Relaxed crystal structures

K3Ag4Te4 (I-43m), relaxed in r2SCAN+rVV10:
{"group": "I-43m", "cell": {"a": 8.721}, "sites": [["K", "6b", 0, 0.5, 0.5], ["Ag", "8c", 0.123, 0.123, 0.123], ["Te", "8c", 0.3082, 0.3082, 0.3082]]}

K3Ag4Te4 (Pbam), relaxed in r2SCAN+rVV10:
{"group": "Pbam", "cell": {"a": 17.584, "b": 8.681, "c": 4.428}, "sites": [["K", "2c", 0, 0.5, 0], ["K", "4h", 0.2423, 0.4848, 0.5], ["Ag", "4h", 0.059, 0.1419, 0.5], ["Ag", "4g", 0.0806, 0.9361, 0], ["Te", "4g", 0.1495, 0.2268, 0], ["Te", "4h", 0.9073, 0.2482, 0.5]]}

Ba2Ag2Te3 (C2/m), relaxed in r2SCAN+rVV10:
{"group": "C2/m", "cell": {"a": 8.349, "b": 4.791, "c": 12.38, "beta": 105.89}, "sites": [["Ba", "4i", 0.4044, 0, 0.1751], ["Ag", "4i", 0.1751, 0, 0.4155], ["Te", "2a", 0, 0, 0], ["Te", "4i", 0.1907, 0, 0.653]]}

Ba2Ag2Te3 (C2/m), relaxed in SCAN:
{"group": "C2/m", "cell": {"a": 17.311, "b": 4.65, "c": 13.644, "beta": 121.51}, "sites": [["Ag", "4i", 0.0343, 0, 0.3308], ["Ag", "4i", 0.4132, 0, 0.3274], ["Ba", "4i", 0.2612, 0, 0.6541], ["Ba", "4i", 0.4035, 0, 0.0485], ["Te", "4i", 0.087, 0, 0.1626], ["Te", "4i", 0.1637, 0, 0.8179], ["Te", "4i", 0.3929, 0, 0.5261]]}
